Relaxed point defects in Y3AlO6 (R-3)

Each is one defect in a periodic cell, named by the atoms that it adds and removes. Nearby atoms may have rearranged, and its site needn't be the most stable one. Unless it was free, the lattice is the bulk crystal's, which may come from another functional.

Al in place of one O atom (Al9O47Y24, charge +4, atomic moments summing to 0.4 μB), loosely relaxed in r2SCAN:
80
Lattice="0 0 -10.5754 -9.2454 5.3378 -3.5251 9.2454 5.3378 -3.5251" pbc="T T T"
O 0.549 9.323 -16.024
Y -1.684 8.613 -15.605
O 5.343 6.409 -14.763
O 3.053 8.264 -14.823
Al 0.039 10.606 -14.707
Al -9.237 5.333 -13.922
O -0.937 9.57 -13.518
O 3.933 4.253 -13.295
O 0.567 3.882 -12.973
O -1.508 5.596 -12.982
O 0.973 6.593 -13.005
Y -3.68 5.95 -12.836
Y 2.357 8.334 -12.737
Y 5.449 5.863 -12.612
O 7.815 5.527 -12.47
Y -6.602 4.96 -12.08
Y -1.456 3.589 -12.011
Al 0.027 10.6 -12.045
Y 2.242 5.011 -11.914
Y -0.805 7.458 -11.919
O -5.487 6.81 -11.784
O -2.992 7.841 -11.753
O 3.645 6.811 -11.733
O -3.609 4.073 -11.391
O -0.608 1.515 -11.349
O 2.836 2.861 -11.259
O 5.596 3.921 -11.292
O 0.667 9.118 -11.269
O -1.061 4.228 -9.971
O -7.771 5.183 -9.999
O 1.676 5.151 -9.764
O -0.592 7.009 -9.809
O 5.212 6.57 -9.473
O -4.088 6.633 -9.441
O 3.048 8.254 -9.431
Y -3.292 4.573 -9.282
Y 6.041 4.512 -9.212
Y 2.338 3.037 -9.102
Y 0.868 8.554 -9.086
O 0.907 1.125 -8.953
Y -0.962 2.444 -8.758
Al -0.005 5.44 -8.817
Y -2.361 7.689 -8.478
Y 3.199 6.238 -8.396
Y -6.085 6.281 -8.444
O -3.104 2.543 -8.266
O 4.059 4.143 -8.227
O -5.273 4.196 -8.231
O -1.708 5.593 -7.873
O -0.974 9.467 -7.922
O 0.517 3.812 -7.808
O 7.619 5.619 -7.802
O 1.03 6.752 -7.714
Al -4.65 2.708 -7.074
Al 4.652 2.718 -7.082
O -3.098 7.728 -6.419
O -5.798 6.705 -6.319
O 3.609 6.666 -6.246
O 3.05 2.938 -5.965
O -3.696 3.885 -5.927
O 5.613 3.955 -5.928
Y -2.301 5.583 -5.784
Y 0.859 3.277 -5.703
Y 6.977 5.67 -5.569
Y 1.447 7.158 -5.575
Al 4.681 7.971 -5.277
Y -5.481 4.844 -4.964
Y 3.792 4.815 -4.867
Y -2.455 2.368 -4.824
O -0.998 4.045 -4.708
O 1.531 5.116 -4.697
O -0.633 6.719 -4.734
O -7.711 5.145 -4.415
O -3.981 6.456 -4.364
O 0.94 1.367 -4.318
Al -0.009 5.332 -3.552
O -5.129 4.187 -2.901
O -2.919 2.378 -2.733
Y 1.375 1.833 -2.077
Al 4.513 2.659 -1.779

Al in place of one O atom (Al9O47Y24, charge -2, atomic moments summing to 0.6 μB), loosely relaxed in r2SCAN:
80
Lattice="0 0 -10.5754 -9.2454 5.3378 -3.5251 9.2454 5.3378 -3.5251" pbc="T T T"
Al -4.586 8.026 -15.837
Y -1.425 8.965 -15.608
O 2.852 8.278 -14.882
O 5.083 6.534 -14.738
O 7.568 5.565 -13.467
O -5.317 4.277 -13.361
O -1.073 9.083 -13.405
O 3.968 4.267 -13.336
O -1.559 5.586 -12.999
O 0.989 6.616 -12.982
O 0.613 3.972 -12.893
Y -3.821 5.893 -12.704
Y 2.412 8.422 -12.71
Y 5.504 5.88 -12.617
Al -4.708 2.72 -12.315
Y -1.457 3.562 -12.061
Y -0.846 7.452 -11.97
Y -7.109 5.116 -11.916
Y 2.305 5.085 -11.936
O -5.605 6.841 -11.775
O 3.67 6.831 -11.684
O -3.069 7.798 -11.662
O -3.623 4.046 -11.336
O 5.651 3.96 -11.341
O 3.041 3.015 -11.24
O 0.682 9.125 -11.22
O -1.052 4.103 -9.959
O 1.008 1.334 -9.825
O -7.008 5.112 -9.783
O 1.692 5.161 -9.832
O -0.616 6.886 -9.831
O -4.046 6.589 -9.435
O 5.174 6.561 -9.398
O 3.107 8.205 -9.358
Y 2.328 3.048 -9.171
Y -3.204 4.501 -9.224
Y 6.101 4.476 -9.244
Y 0.897 8.434 -9.129
Al -0.02 5.336 -8.836
Y -0.882 2.139 -8.708
Y -2.329 7.681 -8.483
Y 3.214 6.181 -8.394
O -0.925 9.41 -8.37
O -3.115 2.529 -8.272
Y -5.97 6.268 -8.331
O 4.066 4.138 -8.185
O -5.155 4.173 -8.033
O 0.588 3.79 -7.867
O -1.7 5.57 -7.812
O 1.027 6.618 -7.765
O 7.496 5.492 -7.477
Al -4.593 2.698 -7.01
Al 4.603 2.705 -7.038
Al -0.591 0.35 -6.756
O -2.949 7.775 -6.358
O 3.551 6.677 -6.288
O -5.615 6.729 -6.188
O 0.584 9.236 -6.105
O 3.031 2.903 -5.915
Y 0.788 3.107 -5.761
O -3.629 3.873 -5.821
O 5.504 3.91 -5.793
Y -2.268 5.669 -5.662
Y 1.406 7.178 -5.665
Y 6.825 5.713 -5.381
Y -2.384 2.274 -4.86
Y -5.464 4.811 -4.906
Y 3.688 4.829 -4.86
O -7.695 5.101 -4.846
O 1.486 5.094 -4.726
O -0.589 6.791 -4.725
O -0.964 4.047 -4.63
Al -0.002 0.1 -4.457
O -3.941 6.435 -4.252
O 1.13 1.42 -4.027
Al -9.225 5.326 -3.728
Al 0.019 5.345 -3.549
O -3.042 2.436 -2.737
Y 1.52 1.923 -1.917
O -0.582 1.5 -1.353

Al in place of one O atom (Al9O47Y24, charge -4, atomic moments summing to 0.6 μB), loosely relaxed in r2SCAN:
80
Lattice="0 0 -10.5754 -9.2454 5.3378 -3.5251 9.2454 5.3378 -3.5251" pbc="T T T"
Y -1.354 8.987 -15.491
O 2.902 8.254 -14.906
O -3.946 6.448 -14.814
O 5.105 6.538 -14.755
O -5.299 4.273 -13.382
O 3.958 4.272 -13.35
O 7.582 5.569 -13.439
O -1.46 8.609 -13.404
O -1.572 5.547 -13.011
O 0.982 6.583 -12.977
O 0.616 3.963 -12.88
Y 2.368 8.451 -12.757
Y -3.835 5.908 -12.7
Y 5.511 5.884 -12.63
Al -4.697 2.728 -12.337
Al 4.671 2.714 -12.294
Y -1.475 3.555 -12.083
Y -7.168 5.121 -11.907
Y 2.319 5.089 -11.938
Y -0.85 7.347 -11.904
O -5.593 6.854 -11.777
O 3.657 6.856 -11.719
O -3.094 7.735 -11.519
O 5.616 4.03 -11.361
O -3.618 4.054 -11.338
O 3.045 3.031 -11.217
O 0.664 9.067 -11.225
O -1.071 4.175 -9.98
O 1.004 1.349 -9.907
O -6.759 5.124 -9.819
O 1.699 5.187 -9.845
O -0.626 6.905 -9.739
O 5.18 6.548 -9.445
O -4.058 6.604 -9.339
O 3.112 8.195 -9.339
Y 6.128 4.414 -9.225
Y -3.24 4.525 -9.212
Y 2.311 3.034 -9.131
Y 0.902 8.443 -9.101
Y -0.882 2.19 -8.787
Al -0.025 5.371 -8.817
Y 3.231 6.171 -8.403
Y -2.34 7.705 -8.436
O -0.94 9.446 -8.418
O -3.129 2.537 -8.303
Y -5.99 6.298 -8.287
O 4.066 4.131 -8.163
O -5.163 4.187 -7.971
O 0.589 3.879 -7.893
O -1.723 5.575 -7.787
O 1.055 6.629 -7.756
O 7.482 5.473 -7.499
Al 0.003 10.662 -7.282
Al -4.606 2.695 -7.017
Al 4.595 2.688 -7.001
Al -0.407 0.569 -6.78
O 3.571 6.674 -6.306
O -2.944 7.786 -6.322
O 0.593 9.225 -6.225
O -5.613 6.753 -6.148
O 3.042 2.919 -5.899
Y 0.772 3.135 -5.819
O -3.621 3.866 -5.812
O 5.498 3.921 -5.761
Y 1.417 7.209 -5.653
Y -2.264 5.679 -5.638
Y 6.814 5.722 -5.426
Y -2.334 2.248 -4.946
Y -5.456 4.813 -4.916
Y 3.682 4.847 -4.865
O -7.688 5.108 -4.887
O -0.557 6.744 -4.771
O 1.51 5.113 -4.708
O -0.951 4.051 -4.612
Al -0.015 0.045 -4.52
O 1.116 1.36 -3.99
Al 0.03 5.338 -3.561
O -3.033 2.443 -2.767
Y 1.514 1.926 -1.893
O -0.608 1.504 -1.362

One O vacancy (Al18O107Y54, charge +2), loosely relaxed in r2SCAN:
179
Lattice="4.6227 -8.0068 10.5754 -9.2454 0 10.5754 -4.6227 -8.0068 -10.5754" pbc="T T T"
O -5.623 -9.314 -6.267
O -3.021 -8.276 -6.297
Al -4.544 -8.218 -5.132
O -6.219 -7.628 -4.396
O -3.707 -6.632 -4.44
O -3.967 -9.64 -4.193
O -1.56 -10.431 -2.402
O -8.267 -9.429 -2.413
O -4.052 -4.118 -2.415
Y -3.214 -6.188 -2.196
Y -3.785 -10.179 -2.065
Y -6.915 -7.667 -2.148
Y -1.458 -12.462 -1.505
Y -6.977 -11.022 -1.384
Y -10.1 -8.539 -1.391
Y -0.87 -8.506 -1.413
Y -6.056 -4.463 -1.351
Y -2.34 -3.006 -1.394
O -5.61 -9.219 -1.175
O -12.336 -8.235 -1.172
O -3.1 -8.202 -1.188
O -5.22 -6.548 -1.187
O -0.955 -1.232 -1.171
O -0.615 -14.52 -1.014
O -8.592 -6.914 -0.752
O -1.713 -5.128 -0.783
O -3.592 -12.038 -0.74
Al -4.636 -7.988 -0.02
O -1.045 -11.91 0.616
O -7.569 -10.911 0.74
O -9.89 -9.121 0.734
O -0.643 -9.085 0.718
O -5.651 -4.003 0.745
O -2.938 -2.894 0.739
O -4.044 -9.46 1.099
O -6.169 -7.789 1.137
O -3.674 -6.777 1.131
Y -3.217 -11.515 1.374
Y -8.391 -7.494 1.38
Y -2.289 -5.009 1.363
Y -0.865 -13.793 1.667
Al -0.033 -10.631 1.724
Al -9.24 -10.689 1.759
Al -4.616 -2.679 1.771
Y -6.061 -9.817 2.132
Y -11.571 -8.383 2.145
Y -2.349 -8.327 2.12
Y -5.477 -5.865 2.147
Y -1.423 -1.843 2.165
O -2.983 -13.573 2.403
O -5.188 -11.907 2.363
O -10.206 -6.598 2.414
O -0.968 -6.572 2.362
O -7.703 -5.564 2.369
O -0.587 -3.907 2.379
O -1.68 -10.447 2.743
O 0.505 -12.43 2.787
O -8.602 -12.246 2.787
O -10.91 -10.47 2.795
O 1.014 -9.381 2.789
O -8.211 -9.34 2.774
O -3.975 -4.242 2.779
O -6.287 -2.441 2.786
O -3.57 -1.349 2.813
Al -4.622 -13.34 3.527
Al -0.006 -5.356 3.519
Al -9.224 -5.335 3.525
O -2.954 -8.237 4.249
O -5.658 -9.342 4.254
O -5.264 -6.448 4.264
O -4.027 -14.776 4.695
O -6.167 -13.124 4.681
O -3.69 -12.09 4.674
O -8.665 -6.776 4.683
O 0.575 -6.801 4.671
O -10.793 -5.094 4.661
O -1.546 -5.142 4.684
O -8.275 -4.104 4.67
O 0.96 -4.125 4.676
Y -8.394 -12.829 4.913
Y 0.914 -12.706 4.912
Y -11.507 -10.394 4.908
Y -2.301 -10.322 4.876
Y -7.81 -8.857 4.896
Y 1.435 -8.852 4.904
Y -3.775 -4.826 4.905
Y -6.891 -2.331 4.904
Y -3.196 -0.858 4.916
Al -4.627 -8.009 5.286
Y -10.673 -7.149 5.607
Y -6.074 -15.153 5.673
Y -5.503 -11.178 5.678
Y -1.443 -7.166 5.673
Y -6.953 -5.672 5.669
Y 2.284 -5.7 5.653
Y -0.857 -3.263 5.692
Y -10.062 -3.169 5.658
Y -2.482 -13.58 5.786
O -0.975 -11.945 5.837
O -10.213 -11.924 5.926
O -7.717 -10.883 5.884
O 1.552 -10.888 5.893
O -0.588 -9.257 5.88
O -9.84 -9.223 5.875
O -5.577 -3.897 5.895
O -3.062 -2.887 5.894
O -5.2 -1.213 5.897
O -3.985 -9.575 6.307
O -6.298 -7.786 6.308
O -3.59 -6.68 6.309
Al -9.236 -10.661 7.041
Al -4.62 -2.674 7.042
Al -0.018 -10.666 7.051
O -10.33 -6.666 7.726
O -5.671 -14.673 7.806
O -2.995 -13.554 7.82
O -5.286 -11.78 7.809
O -1.037 -6.693 7.798
O -7.584 -5.568 7.781
O 1.658 -5.586 7.778
O -9.893 -3.773 7.778
O -0.648 -3.793 7.807
O -8.654 -12.123 8.189
O -1.555 -10.472 8.185
O -8.293 -9.446 8.203
O 0.955 -9.446 8.196
O -4.038 -4.116 8.196
O -6.159 -2.453 8.199
Y -3.787 -10.152 8.439
Y -6.91 -7.675 8.43
Y -3.197 -6.207 8.437
Y -8.385 -2.166 8.42
Y -7.818 -14.203 8.453
Y 2.33 -7.679 8.452
Al -4.653 -13.338 8.847
Al -0.016 -5.363 8.822
Al -9.26 -5.336 8.79
Y -6.982 -11.012 9.222
Y -0.86 -8.536 9.204
Y -6.058 -4.489 9.188
O -5.602 -9.247 9.445
O -3.083 -8.237 9.431
O -5.212 -6.567 9.425
O -3.593 -12.01 9.85
O -8.635 -6.895 9.809
O -1.681 -5.122 9.838
O -8.224 -4.012 9.829
O -6.3 -13.126 9.867
O 0.641 -6.914 9.853
Al -4.627 -8.012 10.582
Al -9.222 -0.076 10.569
O -0.627 -9.12 11.329
O -5.655 -4.013 11.312
O -7.601 -10.957 11.37
O -8.24 -14.838 11.709
O -4.039 -9.457 11.738
O -6.179 -7.794 11.727
O 3.084 -7.849 11.733
O -3.659 -6.783 11.729
O -8.654 -1.482 11.725
Y -8.399 -7.479 11.939
Y -6.878 -13.043 11.989
Y -3.187 -11.529 11.974
Y 0.853 -7.516 11.981
Y -2.285 -5.011 11.962
Y -7.81 -3.556 11.952
Y -6.054 -9.816 12.715
Y -2.338 -8.343 12.72
Y -5.471 -5.867 12.717
O -5.209 -11.904 12.956
O -0.932 -6.567 12.956
O -7.701 -5.572 12.952
O -5.661 -9.337 14.836
O -2.945 -8.225 14.842
O -5.262 -6.449 14.846
Al -4.619 -8.005 15.865
O -3.97 -9.571 16.877
O -6.293 -7.789 16.9
O -3.597 -6.674 16.905

One Al vacancy (Al17O108Y54, charge -3), relaxed in r2SCAN:
179
Lattice="4.6227 -8.0068 10.5754 -9.2454 0 10.5754 -4.6227 -8.0068 -10.5754" pbc="T T T"
Al -4.623 -8.007 -10.556
O -3.782 -9.957 -4.18
O -6.732 -7.76 -4.181
O -3.353 -6.302 -4.179
O -1.493 -10.477 -2.285
O -8.326 -9.481 -2.286
O -4.048 -4.061 -2.285
Y -3.755 -10.195 -2.113
Y -6.952 -7.663 -2.114
Y -3.161 -6.161 -2.113
Y -1.426 -12.495 -1.383
Y -6.965 -11.018 -1.385
Y -10.108 -8.531 -1.383
Y -0.844 -8.53 -1.385
Y -6.059 -4.473 -1.385
Y -2.333 -2.994 -1.383
O -0.577 -14.568 -1.154
O -12.328 -8.229 -1.155
O -0.963 -1.222 -1.153
O -5.591 -9.242 -1.141
O -3.068 -8.228 -1.142
O -5.209 -6.55 -1.141
O -3.584 -12.053 -0.717
O -8.646 -6.884 -0.717
O -1.637 -5.084 -0.717
Al -4.623 -8.007 -0.02
O -1.038 -11.968 0.718
O -9.845 -9.13 0.718
O -2.984 -2.922 0.718
O -7.57 -10.907 0.754
O -0.637 -9.109 0.754
O -5.661 -4.004 0.754
O -4.045 -9.452 1.153
O -6.162 -7.784 1.154
O -3.66 -6.785 1.153
Y -3.196 -11.525 1.384
Y -8.383 -7.483 1.384
Y -2.289 -5.012 1.384
Al -9.251 -10.692 1.753
Al 0.017 -10.672 1.753
Al -4.634 -2.656 1.753
Y -0.867 -13.825 2.114
Y -6.065 -9.815 2.14
Y -2.336 -8.352 2.14
Y -11.539 -8.35 2.114
Y -5.468 -5.854 2.14
Y -1.461 -1.845 2.113
O -3.129 -13.544 2.287
O -10.165 -6.532 2.288
O -0.574 -3.945 2.287
O -5.229 -11.881 2.374
O -0.964 -6.595 2.374
O -7.675 -5.544 2.373
O 0.689 -12.196 2.714
O -10.906 -10.512 2.714
O -3.651 -1.312 2.715
O -8.61 -12.248 2.797
O -1.665 -10.449 2.794
O -8.216 -9.347 2.794
O 1.044 -9.339 2.797
O -3.987 -4.225 2.793
O -6.302 -2.433 2.797
Al -4.63 -13.343 3.502
Al -9.24 -5.332 3.502
Al 0.003 -5.345 3.502
O -0.84 -14.063 4.181
O -11.759 -8.254 4.182
O -1.269 -1.705 4.181
O -5.664 -9.333 4.262
O -2.953 -8.245 4.262
O -5.25 -6.441 4.262
O -4.08 -14.789 4.586
O -3.679 -12.104 4.648
O -8.643 -6.775 4.649
O -10.767 -5.085 4.586
O -1.546 -5.141 4.649
O 0.98 -4.146 4.585
O -6.181 -13.119 4.67
O 0.585 -6.8 4.67
O -8.271 -4.1 4.669
Y -8.395 -12.828 4.925
Y 0.797 -12.822 4.904
Y -2.273 -10.367 4.92
Y -11.503 -10.292 4.904
Y -7.842 -8.861 4.92
Y 1.439 -8.863 4.925
Y -3.753 -4.792 4.919
Y -6.912 -2.329 4.925
Y -3.162 -0.906 4.904
Al -4.622 -8.007 5.282
Y -6.026 -15.159 5.657
Y -2.365 -13.728 5.672
Y -5.473 -11.192 5.651
Y -1.439 -7.151 5.651
Y -10.706 -7.1 5.672
Y -6.956 -5.677 5.651
Y 2.274 -5.646 5.657
Y -10.115 -3.215 5.657
Y -0.796 -3.191 5.672
O -10.189 -11.916 5.928
O -7.686 -10.901 5.906
O 1.546 -10.872 5.927
O -0.584 -9.213 5.907
O -5.597 -3.906 5.907
O -5.225 -1.232 5.927
O -0.98 -11.867 5.991
O -9.788 -9.231 5.991
O -3.101 -2.922 5.991
O -3.981 -9.569 6.307
O -6.296 -7.781 6.307
O -3.591 -6.671 6.307
Al -9.237 -10.677 7.074
Al -0.002 -10.668 7.074
Al -4.628 -2.675 7.074
O -5.652 -14.674 7.782
O -5.257 -11.772 7.779
O -1.044 -6.674 7.779
O -7.566 -5.574 7.779
O 1.666 -5.564 7.783
O -9.882 -3.781 7.783
O -2.962 -13.509 7.862
O -10.217 -6.694 7.862
O -0.688 -3.817 7.862
O -8.638 -12.139 8.203
O -1.553 -10.425 8.232
O -8.252 -9.456 8.231
O 0.964 -9.418 8.202
O -4.063 -4.139 8.232
O -6.193 -2.463 8.203
Y -7.803 -14.205 8.435
Y -3.768 -10.152 8.435
Y -6.908 -7.674 8.434
Y 2.336 -7.662 8.435
Y -3.191 -6.194 8.434
Y -8.4 -2.153 8.436
Al -4.617 -13.328 8.823
Al -9.234 -5.351 8.823
Al -0.017 -5.341 8.823
Y -6.944 -11.012 9.186
Y -0.859 -8.514 9.186
Y -6.065 -4.494 9.186
O -5.574 -9.233 9.422
O -3.085 -8.218 9.421
O -5.209 -6.57 9.422
O -6.298 -13.113 9.821
O 0.637 -6.905 9.821
O -8.207 -4.003 9.822
O -3.612 -11.969 9.862
O -8.559 -6.901 9.862
O -1.697 -5.151 9.862
Al -4.622 -8.007 10.576
O -7.549 -10.863 11.289
O -0.686 -9.113 11.289
O -5.632 -4.044 11.289
O -8.277 -14.778 11.716
O -4.036 -9.444 11.73
O -6.16 -7.796 11.731
O 3.069 -7.786 11.717
O -3.671 -6.78 11.73
O -8.659 -1.457 11.716
Y -6.903 -13.003 11.96
Y -3.18 -11.52 11.966
Y -8.386 -7.499 11.966
Y 0.844 -7.484 11.96
Y -2.301 -5.001 11.966
Y -7.809 -3.534 11.96
Y -6.054 -9.82 12.717
Y -2.337 -8.34 12.716
Y -5.477 -5.86 12.717
O -5.183 -11.875 12.92
O -0.993 -6.558 12.92
O -7.692 -5.588 12.92
O -5.655 -9.344 14.844
O -2.948 -8.232 14.844
O -5.264 -6.444 14.844
Al -4.622 -8.007 15.868
O -3.995 -9.572 16.889
O -6.292 -7.768 16.889
O -3.582 -6.681 16.889

One interstitial O atom (Al18O109Y54, charge -2), relaxed in r2SCAN:
181
Lattice="4.6227 -8.0068 10.5754 -9.2454 0 10.5754 -4.6227 -8.0068 -10.5754" pbc="T T T"
O -3.764 -9.999 -7.539
O -5.276 -6.415 -6.3
O -5.783 -9.25 -6.178
O -2.905 -8.025 -6.222
Al -4.626 -7.967 -5.249
O -4.002 -9.538 -4.267
O -6.31 -7.711 -4.203
O -3.619 -6.611 -4.2
O -1.555 -10.44 -2.373
O -8.287 -9.438 -2.368
O -4.042 -4.091 -2.344
Y -3.774 -10.137 -2.166
Y -6.917 -7.649 -2.11
Y -3.185 -6.175 -2.107
Y -1.441 -12.473 -1.405
Y -6.955 -11.007 -1.407
Y -10.115 -8.504 -1.403
Y -0.851 -8.528 -1.379
Y -6.053 -4.466 -1.371
Y -2.346 -2.973 -1.355
O -12.315 -8.127 -1.326
O -0.599 -14.531 -1.188
O -5.583 -9.23 -1.158
O -3.077 -8.222 -1.147
O -5.207 -6.544 -1.128
O -3.593 -12.001 -0.747
O -8.624 -6.875 -0.738
O -1.678 -5.1 -0.723
Al -4.618 -8.011 -0.001
O -1.021 -12.024 0.73
O -7.527 -10.916 0.723
O -9.87 -9.11 0.704
O -0.626 -9.131 0.742
O -5.65 -4.008 0.753
O -2.93 -2.891 0.755
O -4.019 -9.472 1.136
O -6.166 -7.796 1.136
O -3.664 -6.801 1.164
Y -3.169 -11.553 1.378
Y -8.425 -7.496 1.393
Y -2.298 -4.994 1.39
Al -9.16 -10.687 1.73
Al 0.017 -10.693 1.758
Al -4.575 -2.671 1.788
Y -0.829 -13.887 2.132
Y -6.023 -9.822 2.131
Y -2.328 -8.355 2.136
Y -5.478 -5.875 2.141
Y -11.69 -8.459 2.154
Y -1.186 -1.805 2.241
O -3.053 -13.591 2.364
O -5.174 -11.915 2.364
O -10.216 -6.586 2.389
O -0.959 -6.622 2.388
O -7.696 -5.561 2.384
O -0.627 -4.011 2.35
O -8.492 -12.313 2.743
O -8.116 -9.318 2.749
O 0.661 -12.263 2.773
O -10.591 -10.494 2.821
O -1.658 -10.466 2.787
O 1.048 -9.361 2.785
O -4 -4.248 2.801
O -6.283 -2.441 2.807
O -3.557 -1.356 2.807
Al -4.604 -13.357 3.52
Al -0.015 -5.366 3.531
Al -9.256 -5.345 3.532
O -5.639 -9.353 4.263
O -2.951 -8.247 4.263
O -5.262 -6.454 4.267
O -4.039 -14.779 4.686
O -6.158 -13.12 4.669
O -3.655 -12.112 4.668
O -8.652 -6.783 4.677
O 0.57 -6.824 4.677
O -10.772 -5.094 4.702
O -1.572 -5.136 4.683
O 0.924 -4.184 4.738
O -8.282 -4.106 4.683
Y -11.616 -10.307 4.765
Y -8.402 -12.8 4.877
Y 0.87 -12.835 4.914
Y -2.28 -10.346 4.909
Y -7.826 -8.869 4.886
Y 1.439 -8.874 4.907
Y -3.778 -4.814 4.92
Y -6.928 -2.329 4.942
Y -3.226 -0.852 4.931
Al -4.625 -8.017 5.285
Y 2.29 -5.655 5.638
Y -0.854 -3.167 5.64
Y -6.064 -15.145 5.655
Y -2.332 -13.671 5.686
Y -5.477 -11.196 5.659
Y -1.437 -7.155 5.662
Y -10.664 -7.137 5.692
Y -6.961 -5.68 5.667
Y -10.082 -3.182 5.719
O -10.221 -11.894 5.871
O -0.952 -11.9 5.908
O -7.699 -10.887 5.883
O 1.552 -10.895 5.914
O -9.836 -9.219 5.878
O -0.585 -9.234 5.894
O -5.598 -3.901 5.916
O -3.097 -2.896 5.92
O -5.246 -1.218 5.945
O -3.977 -9.576 6.313
O -6.298 -7.795 6.303
O -3.598 -6.684 6.315
Al -9.283 -10.655 7.008
Al 0.001 -10.672 7.056
Al -4.64 -2.676 7.073
O -5.634 -14.629 7.755
O -2.947 -13.533 7.812
O -5.27 -11.76 7.791
O -10.279 -6.669 7.838
O -1.031 -6.679 7.786
O -7.575 -5.591 7.784
O 1.658 -5.536 7.773
O -9.878 -3.774 7.832
O -0.643 -3.76 7.774
O -8.681 -12.086 8.181
O -1.553 -10.45 8.205
O -8.29 -9.434 8.186
O 0.932 -9.43 8.193
O -4.04 -4.124 8.209
O -6.17 -2.466 8.241
Y -7.806 -14.151 8.374
Y -3.772 -10.157 8.438
Y -6.91 -7.674 8.429
Y 2.301 -7.648 8.383
Y -3.196 -6.197 8.432
Y -8.398 -2.157 8.57
Al -4.623 -13.325 8.812
Al -0.001 -5.328 8.801
Al -9.239 -5.336 8.852
Y -6.977 -10.999 9.188
Y -0.853 -8.521 9.203
Y -6.071 -4.492 9.22
O 3.592 -9.169 9.278
O -5.586 -9.241 9.431
O -3.078 -8.232 9.418
O -5.204 -6.574 9.426
O -6.299 -13.101 9.819
O 0.64 -6.897 9.845
O -1.67 -5.112 9.805
O -3.591 -11.992 9.853
O -8.592 -6.927 9.85
O -8.199 -4.074 9.869
Al -4.616 -8.017 10.58
O -8.591 -1.522 11.206
O -7.565 -10.917 11.313
O -0.624 -9.126 11.321
O -5.612 -4.026 11.312
O -8.274 -14.818 11.69
O -4.025 -9.466 11.73
O -6.15 -7.801 11.736
O 3.138 -7.824 11.724
O -3.63 -6.799 11.705
Y -6.89 -13.055 11.948
Y -2.234 -5.032 11.943
Y -3.174 -11.538 11.982
Y -8.379 -7.484 11.974
Y 0.91 -7.549 11.971
Y -7.774 -3.481 12.075
Y -6.048 -9.839 12.718
Y -2.317 -8.357 12.722
Y -5.444 -5.859 12.696
O -5.201 -11.913 12.94
O -0.926 -6.598 12.951
O -7.673 -5.579 12.988
O -5.645 -9.357 14.842
O -2.951 -8.241 14.838
O -5.252 -6.443 14.819
Al -4.621 -8.008 15.863
O -3.589 -6.643 16.847
O -3.98 -9.563 16.921
O -6.302 -7.773 16.854
Al -4.622 -7.985 21.038
